Relaxed structures from a DFT study of an O vacancy near the interface of amorphous SiO2 on amorphous InGaZnO4

They can include metastable forms and reference structures, such as a clean host or a free molecule. Learned potentials proposed many of the starting structures, and made any amorphous part.

A periodic cell (Ga40In40O299Si70Zn40, charge +1, net moment 1 μB), relaxed in HSE06:
489
Lattice="11 11 0 -11 11 0 0 0 26.3236" pbc="T T T"
O -4.097 4.543 0.049
Si 9.287 10.029 0.044
Si -1.7 10.082 0.109
O 7.598 9.949 0.155
O -3.39 9.961 0.17
O 9.748 11.518 0.217
O -1.272 11.556 0.428
O -4.312 12.892 0.402
O 6.721 12.881 0.396
O 1.534 7.508 0.546
Zn 8.856 13.109 0.527
O -6.384 14.762 0.534
O 4.653 14.758 0.521
O 1.537 18.486 0.515
Zn 0.435 5.812 0.634
Zn -2.178 13.164 0.6
Zn 0.405 16.794 0.559
O 2.161 2.489 0.731
Ga 6.262 11.145 0.706
Ga -4.732 11.152 0.724
O 2.165 13.508 0.713
O -8.841 10.453 0.816
O 2.169 10.474 0.817
In -5.614 5.791 0.919
In 5.383 5.795 0.914
O -1.498 17.072 0.927
O -1.471 6.06 1.002
O 6.644 7.443 1.088
O -4.37 7.455 1.122
O -1.026 9.046 1.183
O -1.026 20.067 1.176
In -2.406 7.603 1.884
In -2.391 18.598 1.869
Ga 0.917 19.702 1.925
Zn 2.99 3.87 1.993
Ga 0.908 8.71 1.952
Zn 2.972 14.881 1.978
O -1.93 3.182 2.114
O 1.048 4.723 2.204
In -9.084 11.992 2.213
In 1.905 12.013 2.198
O -1.969 14.232 2.188
O 1.022 15.734 2.173
O -4.965 10.77 2.479
O 6.029 10.768 2.464
O 4.312 5.4 2.673
O 4.304 16.388 2.668
Zn -6.39 9.373 2.758
Zn 4.598 9.384 2.758
Ga -0.316 3.587 2.852
O -8.3 8.449 2.851
O 2.705 8.466 2.859
Ga -0.325 14.604 2.865
O -0.044 7.471 3.103
O 0.74 10.256 3.118
O -0.059 18.47 3.078
O 0.742 21.241 3.117
O -5.024 13.83 3.192
O 5.989 13.83 3.179
O 0.428 1.983 3.295
O 0.426 12.999 3.3
O -7.497 10.921 3.366
O 3.502 10.941 3.363
O -7.889 13.518 3.444
O 3.11 13.536 3.436
Zn 7.855 13.481 3.407
Zn -3.159 13.497 3.478
O 8.149 8.548 3.644
O -2.853 8.551 3.662
Zn 3.648 6.986 3.76
Zn 7.402 10.301 3.843
Ga -5.457 15.504 3.803
Ga 5.544 15.498 3.797
Zn 3.649 17.975 3.756
O -3.995 5.604 3.915
Zn 0.779 5.89 3.929
Zn -3.601 10.303 3.866
O -3.995 16.606 3.923
Zn 0.788 16.899 3.898
In -5.975 12.194 4.026
In 5.029 12.202 4.018
Ga -8.777 9.838 4.17
Ga 2.224 9.862 4.173
O -2.462 11.844 4.25
O 8.544 11.846 4.217
O -5.877 8.194 4.279
O 5.128 8.205 4.28
O -0.666 4.499 4.483
O -0.65 15.521 4.499
In -0.375 0.614 4.65
In -0.377 11.624 4.652
In -1.065 8.165 4.783
In -1.064 19.162 4.771
O 2.406 6.128 4.944
Zn -4.172 7.388 4.862
Zn 6.83 7.395 4.854
O 2.4 17.127 4.94
Ga -8.455 13.195 5.181
Ga 2.546 13.202 5.171
O -4.855 10.878 5.272
O 6.16 10.887 5.26
In -2.603 4.935 5.374
O -9.278 11.552 5.399
O 1.723 11.559 5.394
In -2.595 15.947 5.376
O -6.251 15.574 5.462
O 4.749 15.577 5.455
O -3.712 14.173 5.594
O 7.278 14.169 5.59
O -8.377 9.009 5.723
O 2.619 9.015 5.719
O -0.457 9.841 5.712
O -0.459 20.835 5.709
O -2.419 6.945 5.824
O -2.423 17.959 5.822
O -6.759 12.874 5.907
O 4.241 12.876 5.898
Zn -5.96 9.308 5.987
Zn 5.053 9.315 5.985
O 0.181 7.012 6.102
O 0.176 18.022 6.106
O -0.907 1.855 6.303
Zn -0.142 3.647 6.332
O 1.851 3.557 6.252
Ga 3.137 4.973 6.296
In 7.915 12.26 6.344
O -0.9 12.869 6.307
O 1.858 14.557 6.258
Zn -0.136 14.662 6.338
Ga 3.138 15.976 6.292
In -3.072 12.269 6.369
Ga 1.881 7.529 6.524
Ga 1.878 18.527 6.531
Ga -5.361 14.532 6.749
Ga 5.64 14.533 6.744
O -4.771 7.956 6.964
O 6.229 7.962 6.971
O -1.555 4.787 7.281
In -9.01 10.486 7.263
In 1.993 10.49 7.255
O -1.561 15.798 7.286
O -2.823 10.524 7.448
O 8.176 10.524 7.438
O 2.984 6.38 7.452
Ga -0.992 6.626 7.508
O 2.982 17.378 7.454
Ga -0.99 17.632 7.516
Zn -0.959 9.831 7.591
O -6.76 10.155 7.576
O 4.242 10.16 7.567
Ga -6.508 11.976 7.647
Ga 4.491 11.982 7.644
O -4.883 12.846 7.608
O 6.117 12.844 7.601
Zn -0.962 20.828 7.586
O -4.416 4.919 7.678
O -4.421 15.918 7.686
Ga -3.476 8.863 7.885
Ga 7.526 8.866 7.89
O -7.023 14.888 7.901
O 3.985 14.891 7.897
O -1.788 8.131 8.249
O 1.581 8.626 8.186
O -8.269 12.261 8.174
O 2.732 12.267 8.172
O 1.579 19.625 8.193
Zn -0.655 1.653 8.341
Zn -0.646 12.666 8.341
O -1.788 19.133 8.258
Zn -5.298 6.636 8.394
Zn 5.713 6.639 8.4
O 0.308 10.989 8.444
O -2.525 13.244 8.448
O 8.473 13.235 8.441
Ga 2.38 3.016 8.464
O -10.7 10.979 8.459
Ga 2.383 14.024 8.459
Ga -3.038 4.037 8.595
Ga -3.036 15.048 8.604
O 0.548 3.253 8.74
O 0.552 14.266 8.744
O 0.36 6.168 8.786
O 0.362 17.171 8.789
In 2.298 6.974 9.401
Ga -4.21 12.508 9.405
Ga 6.793 12.502 9.394
In 2.289 17.977 9.411
O -6.649 7.649 9.501
O 4.358 7.649 9.504
O -4.155 9.146 9.589
O 6.848 9.151 9.595
Ga -0.215 4.683 9.657
In -6.254 9.63 9.718
In 4.749 9.633 9.71
O -5.982 11.727 9.685
O 5.017 11.728 9.677
Ga -0.213 15.691 9.672
Zn -6.188 15.089 9.82
Zn 4.817 15.093 9.819
O -2.048 4.88 9.927
O -4.388 14.326 9.931
O 6.614 14.32 9.925
O -2.048 15.9 9.934
Zn 0.924 9.652 9.985
Zn 0.913 20.653 10.002
O -7.895 14.018 10.256
O 3.111 14.026 10.251
O -4.688 6.157 10.427
O -4.667 17.182 10.435
O 3.515 5.563 10.569
O 3.503 16.567 10.571
O 2.86 10.133 10.749
O -8.143 10.135 10.765
O 7.658 11.744 10.825
O -3.337 11.751 10.832
In -2.651 9.729 10.867
In 8.344 9.725 10.889
O -0.689 10.365 10.852
O 10.309 10.355 10.898
In -7.835 12.13 11.026
In 3.166 12.131 11.009
O 1.401 8.001 11.088
O 1.392 19.007 11.111
Ga -3.054 5.845 11.209
Ga -3.039 16.866 11.227
O 0.541 4.971 11.322
Ga -6.207 6.745 11.309
Ga 4.804 6.749 11.309
O 0.544 15.989 11.333
O -1.211 13.518 11.442
O -1.219 2.492 11.47
Zn 2.377 4.295 11.526
Zn 2.374 15.294 11.526
O -1.993 7.264 11.666
O -1.981 18.287 11.699
In -3.24 13.685 11.799
In 7.751 13.671 11.797
Ga -0.397 0.89 11.903
Ga -0.394 11.908 11.854
O 1.3 1.583 12.024
O 1.303 12.591 12.001
O -6.235 8.496 12.054
O 4.766 8.5 12.063
In 0.14 6.913 12.331
O -5.25 13.522 12.366
O 5.744 13.513 12.36
In 0.146 17.929 12.385
Zn -0.425 3.844 12.62
O -3.377 4.64 12.569
Zn -0.414 14.849 12.624
O -3.371 15.652 12.578
In -8.288 8.925 12.735
In 2.713 8.921 12.722
O -3.415 9.498 12.776
O 7.588 9.513 12.804
O 4.605 5.721 13.064
O 3.635 12.148 13.076
O -7.361 12.164 13.092
O 4.591 16.725 13.072
O 2.22 6.865 13.375
O -1.045 11.047 13.418
O 2.214 17.871 13.399
O 2.493 4.181 13.461
Zn -2.47 7.924 13.503
Ga -5.214 9.206 13.507
Ga 5.777 9.213 13.523
O 9.96 11.051 13.491
Si 5.144 12.557 13.55
O 2.483 15.182 13.459
Zn -2.462 18.943 13.537
Si -5.844 12.559 13.554
O -0.733 5.511 13.655
O -0.58 8.385 13.69
O -5.042 11.146 13.666
O 5.954 11.15 13.682
Zn -3.065 11.218 13.708
O -0.735 16.504 13.666
O -9.602 10.126 13.797
O 1.391 10.121 13.766
Zn 7.934 11.222 13.755
O -0.579 19.399 13.79
Si 3.158 5.636 13.876
In -4.995 15.245 13.898
In 5.987 15.243 13.886
Si 3.146 16.633 13.896
In 1.933 2.082 14.011
O -2.742 13.106 13.998
In 1.937 13.078 14.002
O 8.252 13.118 14.024
Si -0.144 9.873 14.146
O -0.116 2.715 14.168
O -0.111 13.696 14.152
Si -0.127 20.89 14.23
O -4.279 7.807 14.42
O 6.709 7.801 14.414
O -6.865 9.217 14.506
O 4.116 9.22 14.522
O -5.826 13.558 14.796
O 5.145 13.565 14.783
Si -1.512 2.579 14.984
Si -1.505 13.547 14.971
Si -1.213 5.474 15.19
Si -1.217 16.449 15.205
O -2.312 17.639 15.44
O -4.598 5.338 15.503
O 3.462 5.664 15.467
O -2.293 6.668 15.45
O -1.89 15.021 15.54
O -4.641 16.354 15.528
O 3.451 16.644 15.484
O -1.884 4.056 15.553
Si -3.943 6.758 15.628
Si -3.952 17.762 15.628
O -0.633 10.011 15.703
O -0.555 21.098 15.811
O -8.934 12.981 15.993
O 2.129 13.004 15.975
O 0.083 5.684 16.13
Si -6.89 9.69 16.065
Si 4.098 9.695 16.082
O 0.064 16.671 16.145
O -1.252 12.539 16.204
O -1.266 1.618 16.258
O -5.596 10.629 16.294
O 5.43 10.587 16.285
O -8.224 10.487 16.466
O 2.789 10.517 16.515
O -3.087 10.786 16.51
O 7.95 10.786 16.526
Si -1.478 11.005 16.65
Si 9.541 11.086 16.714
Si 3.683 5.149 16.981
O 6.712 7.45 17.049
Si 3.622 16.121 17.008
O -4.304 7.398 17.064
O -6.724 8.466 17.086
O 4.255 8.465 17.107
Si -8.503 11.95 17.113
Si 2.505 12 17.141
O -6.582 14.739 17.051
O 4.439 14.753 17.071
Si -4.47 11.203 17.274
Si 6.542 11.192 17.258
O 6.349 12.791 17.398
O -4.665 12.803 17.466
O 2.187 5.028 17.634
Si 0.682 5.57 17.592
O 2.126 15.933 17.622
Si 0.616 16.505 17.635
O 4.551 6.116 17.94
Si -5.704 7.5 17.873
Si 5.32 7.524 17.868
Si -6.049 13.519 17.931
Si 4.995 13.53 17.931
O -7.193 12.39 17.962
O 3.824 12.422 17.999
O 4.473 17.123 17.96
O -1.031 10.755 18.171
O 1.317 11.915 18.235
O 0.582 7.037 18.269
O 9.898 10.97 18.287
O -9.643 11.813 18.256
O 0.626 17.998 18.271
O -0.24 4.553 18.507
O -0.382 15.57 18.509
O -4.532 10.541 18.748
O 6.463 10.549 18.741
Si -0.052 11.717 19.031
Si 0.064 0.671 19.153
O -0.892 13.079 19.242
O -5.25 8.081 19.326
O 5.755 8.085 19.333
O -5.822 14.074 19.447
O 5.392 14.077 19.411
O -0.461 2.151 19.637
O 2.61 8.091 19.648
O 2.639 19.135 19.608
Si 1.146 7.431 19.709
Si 1.234 18.34 19.71
Si -0.53 3.707 19.808
Si -0.655 14.579 19.753
Si -5.118 9.6 19.91
Si 5.874 9.61 19.902
O 4.349 9.96 20.347
O -6.634 9.963 20.373
O 2.812 3.687 20.515
O 1.297 6.015 20.528
O 0.163 8.414 20.509
O -10.66 10.906 20.524
O 0.259 11.052 20.462
O 3.13 14.838 20.496
O 1.503 16.968 20.493
O 0.22 19.28 20.548
O -1.72 4.22 20.744
O 0.631 14.52 20.713
Si -6.537 14.735 20.701
Si 4.722 14.79 20.674
O -1.913 15.071 20.67
O 4.782 5.318 20.847
Si -7.63 8.808 20.891
Si 3.324 8.855 20.899
O 5.212 16.325 20.853
Si 1.682 4.615 21.15
Si 1.809 15.518 21.095
O -4.245 9.758 21.25
O 6.744 9.789 21.237
Si 0.591 9.758 21.339
Si 0.648 20.592 21.398
O 2.163 9.625 21.707
O -6.903 7.64 21.75
O 4.003 7.7 21.821
O -8.784 9.505 21.781
O 5.065 13.97 22.017
Si -5.978 6.363 22.073
Si 4.878 6.369 22.071
O -6.145 13.964 22.055
Si -2.222 14.909 22.249
Si -2.106 3.985 22.325
O 6.418 6.763 22.275
O -4.491 6.866 22.407
O -3.541 14.009 22.465
O 7.638 14.012 22.478
O 1.829 4.777 22.718
O -0.193 9.821 22.722
O 1.917 15.729 22.684
Si -4.252 10.342 22.776
Si 6.795 10.335 22.773
O -2.199 18.963 22.77
O -0.166 20.653 22.766
O -2.109 8.038 22.861
O -4.963 11.797 22.865
O 6.168 11.819 22.926
O -0.732 3.443 22.981
Si -4.945 13.395 22.986
Si 6.204 13.418 22.999
O -0.907 14.352 22.997
O -2.496 16.35 22.991
O -2.403 5.41 23.052
O 8.38 10.541 23.08
O -2.681 10.607 23.113
Si -3.239 17.797 23.146
Si -3.14 6.871 23.243
O 4.37 16.543 23.334
O 4.294 5.567 23.376
Si -1.581 9.478 23.426
Si -1.596 20.343 23.398
O -4.893 9.31 23.814
O 6.122 9.292 23.779
Si 2.913 16.057 23.895
Si 2.855 5.075 23.953
O -5.242 13.87 24.506
O 5.889 13.931 24.499
Si -0.416 3.436 24.594
Si -0.473 14.434 24.563
O 2.359 17.34 24.728
O -3.545 17.851 24.743
O 0.718 2.322 24.843
O 2.905 3.688 24.776
O 2.301 6.36 24.763
O -3.427 6.897 24.84
O 0.712 13.37 24.827
O 2.958 14.689 24.771
O -1.308 9.422 25.003
O -1.395 20.231 24.987
O -8.177 9.081 25.075
O 2.803 9.093 25.076
O -8.018 11.919 25.102
O 2.963 11.931 25.085
O -0.149 15.936 25.126
O -0.091 4.906 25.215
O -1.887 3.179 25.255
O -1.897 14.178 25.329
Si 2.229 2.343 25.445
Si 2.227 13.372 25.419
In 6.164 8.441 25.608
In -4.836 8.452 25.637
In -2.341 16.273 25.595
In -2.296 5.261 25.671
Si 2.724 7.599 25.734
Si 2.74 18.574 25.711
Si -7.835 10.474 25.879
Si 3.157 10.496 25.867
Si -5.074 14.207 26.081
Si 5.977 14.217 26.091
O -6.708 7.276 26.189
O 4.276 7.281 26.187
O -6.226 10.304 26.309
O 4.771 10.316 26.273
O -4.146 15.54 26.31

A periodic cell (Ga40In40O299Si70Zn40), relaxed in HSE06:
489
Lattice="11 11 0 -11 11 0 0 0 26.3236" pbc="T T T"
O -4.118 4.54 0.026
Si 9.28 10.024 0.063
Si -1.696 10.08 0.101
O 7.588 9.931 0.155
O -3.386 9.957 0.17
O 9.729 11.508 0.295
O -1.267 11.553 0.429
O -4.305 12.887 0.404
O 6.7 12.874 0.41
O 1.531 7.488 0.528
O -6.383 14.745 0.531
O 4.644 14.753 0.539
O 1.533 18.486 0.513
Zn 0.421 5.794 0.612
Zn 8.837 13.106 0.575
Zn -2.178 13.159 0.593
Zn 0.393 16.802 0.577
O 2.169 2.49 0.73
Ga -4.73 11.147 0.719
Ga 6.255 11.132 0.704
O 2.164 13.495 0.718
O -8.845 10.45 0.814
O 2.142 10.45 0.813
In -5.617 5.791 0.912
In 5.351 5.783 0.88
O -1.518 17.069 0.941
O -1.488 6.052 0.986
O -4.387 7.465 1.127
O 6.588 7.45 1.094
O -1.02 9.043 1.175
O -1.041 20.041 1.185
In -2.412 7.602 1.86
Ga 0.918 8.706 1.926
In -2.443 18.596 1.853
Ga 0.915 19.696 1.925
Zn 2.984 3.863 1.986
Zn 2.981 14.87 1.973
O -1.946 3.186 2.157
O 1.04 4.717 2.201
In -9.087 11.992 2.204
In 1.9 12 2.196
O -1.965 14.226 2.185
O 1.025 15.727 2.176
O -4.963 10.769 2.478
O 6.031 10.758 2.466
O 4.308 5.393 2.664
Zn -6.388 9.37 2.745
O 4.307 16.391 2.669
O -8.288 8.448 2.846
O 2.716 8.456 2.848
Zn 4.606 9.37 2.75
Ga -0.319 3.585 2.861
Ga -0.323 14.598 2.863
O -0.028 7.47 3.093
O 0.742 10.244 3.119
O -0.031 18.462 3.086
O 0.743 21.235 3.117
O -5.021 13.826 3.193
O 5.983 13.824 3.19
O 0.429 1.979 3.299
O 0.425 12.992 3.299
O -7.495 10.921 3.362
O 3.501 10.931 3.353
O -7.889 13.518 3.446
O 3.107 13.529 3.438
Zn -3.157 13.49 3.471
Zn 7.847 13.484 3.452
O -2.847 8.547 3.646
O 8.145 8.54 3.642
Zn 3.654 6.977 3.754
Zn 7.402 10.295 3.848
Ga -5.458 15.502 3.792
Ga 5.541 15.496 3.795
Zn 3.656 17.977 3.757
O -3.996 5.599 3.92
Zn 0.79 5.888 3.912
Zn -3.596 10.298 3.858
O -3.994 16.603 3.924
Zn 0.8 16.889 3.901
In -5.974 12.191 4.024
In 5.025 12.191 4.017
Ga -8.771 9.833 4.164
Ga 2.228 9.845 4.163
O -2.458 11.84 4.246
O 8.544 11.836 4.234
O -5.87 8.198 4.282
O 5.128 8.197 4.287
O -0.656 4.502 4.494
O -0.646 15.513 4.5
In -0.373 0.608 4.651
In -0.374 11.617 4.651
In -1.057 8.16 4.766
In -1.06 19.152 4.759
O 2.41 6.125 4.943
Zn -4.165 7.39 4.85
Zn 6.832 7.389 4.86
O 2.41 17.123 4.944
Ga -8.454 13.189 5.181
Ga 2.546 13.198 5.173
O -4.844 10.879 5.271
O 6.157 10.88 5.263
In -2.596 4.939 5.372
O -9.278 11.548 5.401
O 1.723 11.555 5.394
In -2.592 15.941 5.372
O -6.248 15.569 5.457
O 4.751 15.569 5.458
O -3.709 14.168 5.595
O 7.29 14.166 5.59
O -8.379 9.006 5.72
O 2.621 9.011 5.715
O -0.468 9.836 5.709
O -0.471 20.827 5.705
O -2.417 6.951 5.815
O -2.419 17.953 5.818
O -6.758 12.867 5.907
O 4.24 12.868 5.899
Zn -5.949 9.309 5.989
Zn 5.055 9.31 5.989
O 0.182 7.015 6.1
O 0.179 18.016 6.104
O -0.9 1.851 6.307
Zn -0.14 3.646 6.335
O 1.857 3.552 6.258
Ga 3.142 4.97 6.294
O -0.899 12.862 6.307
O 1.859 14.554 6.262
Zn -0.136 14.656 6.338
Ga 3.143 15.973 6.297
In -3.074 12.261 6.364
In 7.924 12.256 6.354
Ga 1.884 7.525 6.522
Ga 1.88 18.523 6.529
Ga -5.356 14.531 6.746
Ga 5.645 14.531 6.744
O -4.767 7.958 6.973
O 6.235 7.962 6.981
O -1.555 4.79 7.28
In -9.005 10.482 7.263
In 1.997 10.487 7.254
O -1.559 15.793 7.284
O 2.988 6.377 7.451
Ga -0.988 6.627 7.506
O -2.823 10.525 7.46
O 8.178 10.524 7.453
O 2.985 17.376 7.457
Ga -0.989 17.627 7.511
Zn -0.959 9.827 7.589
O -6.758 10.154 7.576
O 4.243 10.157 7.571
Ga 4.492 11.979 7.646
O -4.88 12.844 7.607
O 6.12 12.843 7.599
Zn -0.959 20.82 7.585
O -4.414 4.919 7.676
Ga -6.506 11.975 7.65
O -4.418 15.918 7.684
Ga -3.474 8.863 7.896
Ga 7.529 8.866 7.905
O -7.018 14.885 7.899
O 3.987 14.889 7.898
O 1.584 8.624 8.183
O -8.269 12.26 8.175
O 2.732 12.265 8.175
O 1.579 19.622 8.19
Zn -0.652 1.65 8.346
O -1.785 8.128 8.251
Zn -0.647 12.661 8.341
O -1.785 19.127 8.258
Zn -5.299 6.637 8.396
Zn 5.716 6.637 8.406
O 0.309 10.984 8.442
O -2.523 13.244 8.449
O 8.476 13.239 8.442
Ga 2.38 3.016 8.458
O -10.698 10.973 8.459
Ga 2.383 14.023 8.458
Ga -3.037 4.04 8.598
Ga -3.035 15.047 8.605
O 0.548 3.254 8.74
O 0.551 14.262 8.747
O 0.366 6.166 8.782
O 0.365 17.166 8.786
In 2.3 6.975 9.402
Ga -4.205 12.506 9.403
Ga 6.794 12.507 9.396
In 2.287 17.98 9.413
O -6.65 7.651 9.502
O 4.359 7.651 9.505
O -4.151 9.144 9.602
O 6.854 9.152 9.611
Ga -0.214 4.685 9.659
In -6.251 9.631 9.726
In 4.753 9.633 9.72
O -5.98 11.728 9.683
O 5.019 11.73 9.676
Ga -0.214 15.69 9.674
Zn -6.188 15.085 9.822
Zn 4.817 15.094 9.823
O -2.047 4.891 9.925
O -4.386 14.325 9.928
O 6.615 14.324 9.925
O -2.048 15.907 9.931
Zn 0.923 9.654 9.987
Zn 0.91 20.661 10.009
O -7.898 14.021 10.252
O 3.11 14.028 10.251
O -4.691 6.157 10.428
O -4.667 17.183 10.435
O 3.517 5.563 10.567
O 3.501 16.569 10.572
O -8.144 10.137 10.763
O 2.861 10.136 10.753
O -3.336 11.75 10.832
O 7.656 11.75 10.825
In -2.648 9.727 10.887
In 8.343 9.738 10.912
O -0.689 10.371 10.852
O 10.308 10.368 10.904
In -7.842 12.133 11.026
In 3.164 12.134 11.011
O 1.402 8.005 11.088
O 1.387 19.011 11.111
Ga -3.054 5.848 11.211
Ga -3.039 16.868 11.229
O 0.541 4.978 11.323
Ga -6.209 6.746 11.313
Ga 4.805 6.749 11.314
O 0.54 15.993 11.335
O -1.214 13.525 11.442
O -1.219 2.503 11.471
Zn 2.376 4.298 11.526
Zn 2.37 15.296 11.527
O -1.996 7.269 11.673
O -1.984 18.29 11.708
In -3.244 13.681 11.803
In 7.752 13.664 11.812
Ga -0.399 0.901 11.917
Ga -0.396 11.915 11.855
O 1.299 1.591 12.026
O 1.302 12.599 12.001
O -6.236 8.502 12.051
O 4.773 8.506 12.06
In 0.148 6.92 12.341
O -5.257 13.523 12.357
O 5.739 13.52 12.355
In 0.144 17.936 12.392
Zn -0.435 3.863 12.626
O -3.373 4.642 12.569
Zn -0.421 14.857 12.628
O -3.372 15.65 12.575
In -8.289 8.93 12.741
In 2.718 8.929 12.73
O -3.408 9.498 12.797
O 7.595 9.52 12.828
O 4.607 5.726 13.062
O -7.365 12.165 13.088
O 3.633 12.152 13.076
O 4.59 16.726 13.072
O 2.229 6.874 13.375
O -1.047 11.058 13.417
O 2.215 17.873 13.397
O 2.495 4.188 13.458
Zn -2.468 7.915 13.521
Ga -5.218 9.209 13.511
Ga 5.781 9.218 13.527
O 9.956 11.054 13.498
Si -5.848 12.562 13.547
Si 5.143 12.563 13.548
O 2.48 15.184 13.458
Zn -2.462 18.942 13.553
O -0.711 5.526 13.673
O -0.577 8.399 13.685
O -5.046 11.149 13.655
Zn -3.068 11.217 13.736
O 5.956 11.159 13.681
O -0.738 16.511 13.671
O -9.606 10.131 13.793
O 1.391 10.136 13.762
Zn 7.935 11.22 13.821
O -0.578 19.405 13.798
Si 3.161 5.642 13.884
In -4.999 15.247 13.9
In 5.993 15.248 13.891
Si 3.145 16.633 13.896
In 1.933 2.093 14.016
O -2.745 13.109 14.001
In 1.934 13.079 14.006
O 8.251 13.126 14.025
Si -0.144 9.884 14.146
O -0.119 2.722 14.157
O -0.115 13.701 14.153
Si -0.127 20.897 14.24
O -4.303 7.8 14.413
O 6.704 7.802 14.423
O -6.874 9.222 14.504
O 4.118 9.238 14.513
O -5.829 13.56 14.787
O 5.141 13.572 14.779
Si -1.511 2.595 14.985
Si -1.509 13.553 14.975
Si -1.203 5.491 15.211
Si -1.22 16.455 15.211
O -2.306 6.682 15.422
O -2.312 17.648 15.448
O -1.89 4.072 15.536
O -4.606 5.34 15.51
O 3.474 5.661 15.467
O -1.894 15.026 15.54
O -4.625 16.346 15.525
O 3.449 16.643 15.483
Si -3.953 6.762 15.625
Si -3.956 17.762 15.638
O -0.635 10.022 15.701
O -0.549 21.107 15.819
O -8.927 12.986 15.99
O 2.121 13.014 15.979
Si -6.898 9.696 16.066
Si 4.102 9.705 16.078
O 0.062 16.669 16.149
O -1.253 1.63 16.245
O 0.06 5.716 16.174
O -1.255 12.546 16.207
O -5.595 10.625 16.282
O 5.441 10.588 16.287
O -8.227 10.496 16.466
O 2.794 10.531 16.502
O -3.092 10.793 16.498
O 7.96 10.81 16.497
Si -1.483 11.011 16.652
Si 9.555 11.107 16.726
Si 3.655 5.141 16.992
Si 3.623 16.121 17.01
O -4.309 7.409 17.057
O 6.699 7.437 17.061
O -6.73 8.469 17.083
O 4.255 8.466 17.085
Si -8.511 11.96 17.124
Si 2.499 12.005 17.143
O -6.574 14.747 17.054
O 4.438 14.753 17.074
Si -4.478 11.208 17.269
Si 6.556 11.2 17.255
O 6.342 12.795 17.395
O -4.67 12.805 17.456
O 2.161 4.99 17.609
O 2.127 15.937 17.624
Si 0.615 16.501 17.641
Si 0.653 5.556 17.651
O 4.518 6.127 17.944
Si -5.706 7.506 17.87
Si 5.299 7.526 17.873
Si -6.049 13.528 17.943
Si 4.993 13.531 17.938
O -7.19 12.393 17.96
O 3.816 12.428 18.002
O 4.475 17.126 17.956
O -1.044 10.757 18.172
O -9.654 11.813 18.25
O 1.306 11.911 18.231
O 0.651 7.043 18.297
O 9.893 11.001 18.295
O 0.616 17.992 18.277
O -0.375 15.553 18.509
O -0.274 4.586 18.558
O -4.541 10.538 18.74
O 6.507 10.553 18.734
Si -0.055 11.703 19.04
Si 0.048 0.745 19.168
O -5.252 8.081 19.323
O 5.743 8.11 19.325
O -0.893 13.068 19.259
O 5.385 14.073 19.419
O -5.796 14.073 19.45
O -0.456 2.201 19.632
O 2.645 8.241 19.592
O 2.636 19.11 19.618
Si 1.254 7.426 19.729
Si 1.213 18.345 19.718
Si -0.65 14.57 19.76
Si -5.125 9.6 19.906
Si 5.904 9.629 19.903
Si -0.351 3.771 19.965
O -6.643 9.953 20.37
O 4.401 10.031 20.37
O 2.858 3.699 20.537
O 0.231 8.381 20.542
O -10.66 10.931 20.518
O 0.258 11.028 20.462
O 3.127 14.879 20.469
O 1.451 16.975 20.518
O 0.204 19.304 20.534
O 1.582 6.085 20.556
O 0.641 14.507 20.716
Si -6.529 14.76 20.695
Si 4.715 14.796 20.677
O -1.898 15.083 20.679
O -1.722 4.205 20.766
O 4.876 5.331 20.812
Si -7.638 8.8 20.895
Si 3.356 8.92 20.883
O 5.223 16.324 20.866
Si 1.572 4.545 21.068
Si 1.803 15.525 21.095
O -4.25 9.76 21.244
O 6.789 9.78 21.234
Si 0.624 9.74 21.344
Si 0.637 20.619 21.383
O 2.2 9.676 21.72
O -6.902 7.638 21.759
O 4.033 7.739 21.771
O -8.795 9.5 21.776
Si 4.86 6.379 22.035
O -6.099 13.989 22.047
O 5.015 13.968 22.027
Si -5.97 6.364 22.081
Si -2.119 3.971 22.311
O 6.394 6.779 22.323
Si -2.209 14.927 22.258
O -4.484 6.871 22.416
O -3.501 14.001 22.488
O 7.586 14.04 22.493
O 1.739 4.701 22.684
O -0.173 9.812 22.725
O 1.932 15.718 22.686
Si -4.244 10.345 22.769
Si 6.796 10.342 22.767
O -2.208 18.977 22.796
O -0.174 20.665 22.756
O -2.097 8.023 22.865
O -4.942 11.803 22.859
O 6.15 11.819 22.897
O -0.798 3.375 23.023
Si -4.926 13.404 22.978
Si 6.172 13.418 22.995
O -0.883 14.387 23.003
O -2.499 16.364 23.003
O -2.411 5.388 23.104
O -2.669 10.592 23.099
O 8.373 10.557 23.108
Si -3.252 17.811 23.163
O 4.215 5.572 23.305
Si -3.131 6.859 23.25
O 4.379 16.546 23.347
Si -1.566 9.466 23.415
Si -1.596 20.362 23.407
O -4.897 9.325 23.813
O 6.109 9.311 23.778
Si 2.771 5.059 23.867
Si 2.921 16.054 23.899
O -5.228 13.864 24.505
O 5.842 13.896 24.509
Si -0.441 3.398 24.61
Si -0.465 14.444 24.571
O 2.25 6.355 24.71
O 2.356 17.338 24.726
O 2.88 3.702 24.766
O -3.432 6.912 24.849
O 0.712 13.372 24.834
O 2.957 14.688 24.782
O -3.541 17.861 24.767
O 0.703 2.296 24.872
O -1.304 9.423 24.998
O -1.372 20.261 24.996
O -8.18 9.082 25.075
O 2.787 9.083 25.064
O -8.014 11.923 25.106
O 2.954 11.919 25.095
O -0.146 15.941 25.148
O -0.11 4.878 25.218
O -1.898 3.153 25.313
O -1.892 14.18 25.328
Si 2.226 2.354 25.436
Si 2.227 13.366 25.424
In -2.304 5.245 25.643
In -4.837 8.45 25.626
In 6.132 8.435 25.593
In -2.344 16.272 25.595
Si 2.698 7.571 25.686
Si 2.736 18.574 25.707
Si -7.838 10.478 25.876
Si 3.139 10.476 25.866
O 4.255 7.251 26.133
Si -5.07 14.2 26.075
Si 5.959 14.206 26.091
O -6.713 7.274 26.186
O -6.23 10.301 26.315
O 4.752 10.297 26.29
O -4.148 15.537 26.312
